Relaxed point defects in Co (P4132)

Each is one defect in a periodic cell, named by the atoms that it adds and removes. Nearby atoms may have rearranged, and its site needn't be the most stable one. Unless it was free, the lattice is the bulk crystal's, which may come from another functional.

Ga in place of one Co atom (Co79Ga, net moment 144.2 μB), relaxed in r2SCAN:
80
Lattice="6.0203 -6.0203 -6.0203 6.0203 6.0203 -6.0203 6.0203 6.0203 6.0203" pbc="T T T"
Co 10.778 -0.341 -9.861
Ga 12.793 1.205 -9.331
Co 8.689 -0.332 -8.685
Co 9.77 1.83 -8.715
Co 13.84 3.343 -8.217
Co 10.185 -1.843 -7.875
Co 16.21 4.18 -7.859
Co 7.868 1.176 -7.175
Co 11.746 2.318 -7.193
Co 10.254 0.322 -6.798
Co 9.377 2.677 -6.356
Co 8.221 4.792 -6.358
Co 8.314 -1.187 -6.312
Co 14.273 4.822 -6.322
Co 6.367 0.332 -5.677
Co 11.313 4.214 -5.713
Co 7.216 -3.267 -5.375
Co 7.259 2.689 -5.207
Co 13.264 2.715 -5.247
Co 4.862 1.833 -4.86
Co 10.876 1.845 -4.852
Co 8.788 6.695 -4.856
Co 8.739 0.735 -4.827
Co 14.721 6.815 -4.8
Co 9.312 -2.283 -4.193
Co 7.188 -1.173 -4.18
Co 15.354 3.747 -4.208
Co 9.363 3.822 -4.239
Co 7.177 4.852 -4.171
Co 13.216 4.863 -4.167
Co 4.814 -0.317 -3.767
Co 10.827 -0.312 -3.78
Co 10.865 5.735 -3.72
Co 5.658 -2.633 -3.354
Co 5.668 3.342 -3.359
Co 11.7 3.355 -3.351
Co 6.756 1.181 -3.306
Co 12.81 1.209 -3.334
Co 12.793 7.239 -3.296
Co 8.69 -0.336 -2.67
Co 3.763 1.797 -2.718
Co 9.783 1.804 -2.711
Co 8.692 5.675 -2.651
Co 9.796 7.84 -2.685
Co 7.846 3.277 -2.31
Co 13.839 9.341 -2.263
Co 13.837 3.31 -2.237
Co 10.195 4.171 -1.851
Co 4.158 -1.831 -1.837
Co 6.302 -0.732 -1.8
Co 6.33 5.16 -1.762
Co 12.364 5.257 -1.796
Co 1.857 1.157 -1.173
Co 7.866 1.164 -1.161
Co 11.72 2.205 -1.238
Co 5.729 2.278 -1.205
Co 11.747 8.273 -1.194
Co 7.887 7.181 -1.128
Co 4.212 0.308 -0.768
Co 10.258 6.328 -0.777
Co 10.203 0.276 -0.694
Co 3.361 2.661 -0.338
Co 9.371 2.664 -0.344
Co 8.304 4.811 -0.291
Co 9.388 8.698 -0.326
Co 0.348 0.344 0.337
Co 6.35 0.348 0.348
Co 5.232 4.224 0.318
Co 11.262 4.224 0.296
Co 6.358 6.356 0.332
Co 11.345 10.198 0.277
Co 7.202 2.719 0.742
Co 4.857 1.851 1.173
Co 10.874 1.864 1.16
Co 8.731 6.768 1.188
Co 9.308 3.738 1.812
Co 7.178 4.859 1.837
Co 5.678 3.36 2.681
Co 8.684 5.676 3.338
Co 6.287 5.328 4.194
